Relaxed structures from a DFT study of an O vacancy near the interface of amorphous Al2O3 on amorphous In3GaZn2O8

They can include metastable forms and reference structures, such as a clean host or a free molecule. Learned potentials proposed many of the starting structures, and made any amorphous part.

A reaction's end (Al52Ga10HIn30O157Zn20, charge +1), relaxed in HSE06:
270
Lattice="11 0 0 0 11 0 0 0 26.1985" pbc="T T T"
O 7.546 9.477 0.234
O 0.34 10.08 0.216
In 8.26 3.541 0.367
In 2.585 3.759 0.637
O 5.539 7.186 0.604
Zn 6.933 0.231 0.795
Zn 3.598 0.349 0.767
O 9.26 5.178 1.022
Ga 5.737 5.299 1.034
O 5.989 3.209 1.118
In 3.483 7.477 1.112
In 9.396 9.129 1.053
O 1.335 7.732 1.154
O 3.865 5.23 1.42
In 0.102 6.046 1.388
Zn 0.057 2.462 1.603
O 9.188 2.285 1.703
O 3.263 9.685 1.75
O 3.275 2.052 1.911
Zn 1.329 9.738 1.963
O 1.064 3.997 2.29
O 5.831 0.143 2.41
O 9.451 7.523 2.374
O 8.833 10.537 2.55
O 0.854 0.844 2.576
In 5.343 2.141 2.731
O 6.531 5.67 2.73
Zn 8.462 5.761 2.696
O 3.933 7.266 3.181
Zn 4.054 5.138 3.423
Ga 10.303 0.146 3.454
Ga 2.32 1.609 3.494
Zn 8.838 2.743 3.52
O 0.548 6.535 3.611
O 0.212 9.486 3.628
In 4.222 9.483 3.59
O 7.134 1.988 3.941
O 9.415 4.518 4.018
O 4.673 3.468 4.148
Ga 10.178 7.771 4.075
In 7.21 10.745 4.114
O 6.094 8.978 4.203
O 3.451 0.37 4.29
In 0.611 4.47 4.305
Zn 2.299 7.115 4.279
In 6.347 6.927 4.502
O 10.006 1.505 4.606
O 1.724 2.613 4.947
O 2.635 5.283 4.859
O 8.483 7.156 4.941
O 2.856 8.739 5.209
Zn 1.111 9.553 5.396
In 6.191 2.909 5.583
O 6.774 5.025 5.636
O 8.705 10.226 5.592
O 10.748 8.161 5.878
Zn 4.208 0.581 6.04
O 6.226 0.578 5.954
In 8.885 5.01 6.016
O 5.133 7.013 6.225
O 0.068 4.907 6.285
In 9.071 1.107 6.439
In 2.953 3.964 6.351
Zn 1.053 1.669 6.569
O 4.376 2.454 6.667
O 7.997 2.984 6.72
In 8.77 8.415 6.728
O 1.073 10.728 6.895
Zn 0.288 6.636 7.031
In 3.822 8.296 7.062
Zn 5.752 5.501 7.236
O 10.461 2.175 7.465
O 9.24 6.439 7.612
O 4.241 10.326 7.586
O 1.692 7.829 7.838
O 1.988 2.89 7.936
O 7.113 8.796 7.895
In 6.366 10.786 7.906
O 4.041 4.826 8.027
Ga 0.862 9.539 8.248
O 8.268 0.611 8.354
In 3.902 2.464 8.759
In 7.652 2.775 8.787
O 10.111 9.224 8.838
O 6.699 4.818 8.871
O 5.864 1.712 8.976
O 4.333 8.034 9.141
In 0.198 3.007 9.165
Zn 8.491 5.632 9.21
In 6.487 8.148 9.741
O 9.225 3.851 9.796
Zn 2.177 7.552 9.754
In 3.9 10.041 9.838
O 1.772 9.621 9.869
In 4.713 5.242 9.961
In 9.272 0.043 10.08
O 3.258 0.974 10.051
O 6.027 10.179 10.139
O 10.899 1.211 10.217
O 8.412 7.251 10.36
Ga 10.07 8.091 10.354
O 0.439 6.939 10.626
O 4.217 3.375 10.656
Zn 1.522 0.423 10.773
O 1.245 3.797 10.833
Zn 5.967 1.179 10.865
O 7.937 1.539 10.895
O 3.145 6.408 10.993
O 5.92 6.542 11.015
O 9.809 9.529 11.554
Ga 2.769 2.913 11.731
In 8.674 3.148 11.845
H 0.237 3.425 11.884
In 1.47 5.617 11.955
O 3.773 9.485 12.037
Zn 7.69 6.655 12.16
In 4.505 7.447 12.286
O 1.887 1.429 12.405
O 10.544 3.377 12.637
O 5.362 1.136 12.671
O 7.822 4.787 12.678
O 6.285 8.42 12.785
O 2.844 4.29 12.946
Zn 5.507 10.23 12.91
Ga 9.951 8.913 13.309
O 8.741 7.539 13.534
O 0.661 8.288 13.69
In 2.503 9.349 13.686
Ga 0.665 1.308 13.82
O 0.538 5.617 13.83
O 3.414 7.404 13.977
O 7.847 2.412 14.095
Ga 6.002 1.972 14.151
O 5.715 3.804 14.305
Al 10.885 4.066 14.259
Al 7.508 4.24 14.335
Zn 3.892 4.413 14.47
O 1.502 10.866 14.602
In 7.22 8.485 14.669
O 6.39 10.409 14.692
O 0.999 2.863 14.828
O 9.428 9.803 14.843
Al 0.691 6.987 14.9
O 9.394 4.4 15.13
In 9.345 1.04 15.176
O 7.295 5.681 15.43
O 3.141 9.281 15.732
O 5.376 1.565 15.905
O 10.223 7.188 15.887
Al 3.673 7.554 15.855
O 4.105 5.738 15.968
Al 8.977 5.931 16.029
O 5.668 7.655 15.98
O 1.931 6.749 16.079
Al 6.228 0.044 16.308
O 3.083 3.501 16.313
Al 9.824 8.904 16.346
Al 1.933 10.458 16.311
Al 5.801 5.847 16.478
Al 1.274 2.616 16.62
O 7.916 0.441 16.728
Al 2.41 5.146 16.74
O 8.134 8.432 16.689
O 2.127 1.101 16.884
O 10.476 2.046 16.862
O 0.354 9.666 16.934
Al 4.624 2.835 16.953
O 0.685 4.334 17.035
O 5.788 4.161 17.268
Al 9.822 3.583 17.446
O 5.556 9.83 17.405
Al 6.58 8.255 17.528
O 8.931 5.165 17.613
O 8.091 2.892 17.85
O 3.858 7.716 17.866
O 6.651 6.399 18.019
Al 7.303 4.446 18.171
O 2.641 10.219 18.197
Al 7.982 1.223 18.32
Al 4.136 9.369 18.341
O 4.269 1.989 18.431
O 2.563 5.311 18.479
Al 2.595 1.113 18.708
Al 0.872 9.612 18.678
O 1.495 2.593 18.755
Al 2.735 6.96 18.994
O 6.532 0.61 19.146
Al 1.125 4.385 19.125
O 10.264 3.515 19.224
O 1.357 8.002 19.185
O 6.843 8.545 19.274
O 10.185 9.105 19.274
O 9.373 0.878 19.355
O 0.853 0.22 19.522
Al 10.932 1.846 19.473
O 0.065 5.778 19.475
Al 7.236 6.822 19.739
O 7.527 4.758 19.914
Al 10.686 7.458 19.934
Al 5.124 1.55 19.953
Al 9.461 5.066 19.977
O 8.947 6.833 20.062
O 4.551 9.371 20.137
Al 6.4 10.009 20.296
Al 9.492 10.36 20.261
O 3.391 0.892 20.383
O 3.457 6.791 20.581
O 1.856 4.327 20.914
O 5.949 6.414 20.906
O 5.923 2.858 20.963
O 7.99 10.227 21.074
O 0.482 1.915 21.226
Al 6.143 4.657 21.343
Al 4.842 7.789 21.326
Al 0.973 0.209 21.439
O 5.599 0.39 21.371
O 2.093 9.848 21.544
Al 3.81 10.5 21.47
O 0.163 7.456 21.645
O 9.848 4.661 21.655
Al 2.953 5.511 21.672
O 10.435 10.422 21.72
O 6.173 8.825 21.977
Al 1.369 3.106 22.087
O 4.37 4.586 22.226
Al 6.513 1.709 22.294
Al 1.708 8.178 22.402
Al 0.117 5.778 22.543
O 3.622 8.3 22.592
O 8.169 2.305 22.693
Al 7.565 9.599 22.662
O 7.186 4.862 22.846
O 1.892 6.322 22.819
O 2.757 2.417 23.003
Al 8.819 4.098 22.982
O 0.646 4.056 23.335
O 3.988 10.939 23.274
O 1.003 0.437 23.419
Al 10.463 10.024 23.419
Al 4.138 3.395 23.512
O 8.988 8.924 23.468
O 7.039 0.103 23.571
O 5.581 2.383 23.684
O 9.83 5.909 23.788
Al 2.64 0.856 23.863
O 0.75 8.834 23.868
O 5.004 6.47 24.07
Al 6.545 5.786 24.233
Al 4.124 7.924 24.221
Al 8.518 1.488 24.253
Al 5.408 10.821 24.335
Al 9.242 7.404 24.415
O 9.828 0.332 24.561
O 9.342 3.371 24.603
O 7.543 7.143 24.831
O 5.362 9.121 24.811
Al 0.071 3.846 24.961
O 4.006 3.392 25.293
Al 0.524 0.611 25.353
O 2.803 8.053 25.361
O 2.34 0.598 25.536
O 7.45 1.798 25.647
Al 5.676 2.577 25.583
O 6.596 4.653 25.588
Al 1.008 8.427 25.628
O 5.176 0.766 25.825
O 10.253 7.79 25.8
Al 6.519 8.223 25.809
O 0.46 2.329 25.854
O 1.017 4.934 25.98
